Relaxed surfaces of Ca2Pt6Ge (C2/m)

Miller indices refer to the conventional cell with roughly a = 9.7 Å, b = 5.6 Å, c = 6.3 Å, beta = 104.0°. A slab's termination, or an adsorbate's site, needn't be the most stable one. Unless it was free, the lattice is the bulk crystal's, which may come from another functional.

A (001) slab (6 Ca, 3 Ge and 18 Pt atoms), relaxed in r2SCAN:
27
Lattice="5.55 0 0 2.7643 4.8126 0 0 0 30.9593" pbc="T T F"
Pt 0.114 0.066 7.593
Pt 2.832 0.072 7.57
Pt 1.473 2.42 7.57
Ca 4.25 2.46 8.563
Ge 6.989 4.046 9.426
Ca 1.484 0.859 10.217
Pt 4.274 0.909 11.286
Pt 2.916 3.253 11.286
Pt 5.636 3.262 11.315
Pt 5.685 1.637 13.592
Pt 4.251 4.115 13.592
Pt 7.074 4.095 13.577
Ca 2.928 1.695 14.636
Ge 5.702 3.301 15.48
Ca 0.162 0.094 16.323
Pt 2.955 0.152 17.367
Pt 1.603 2.487 17.367
Pt 4.33 2.507 17.382
Pt 5.769 3.339 19.644
Pt 4.366 0.88 19.673
Pt 2.938 3.348 19.673
Ca 1.606 0.93 20.742
Ge 4.415 2.555 21.533
Ca 7.154 4.141 22.397
Pt 2.976 1.723 23.367
Pt 5.808 1.717 23.389
Pt 4.382 4.181 23.389
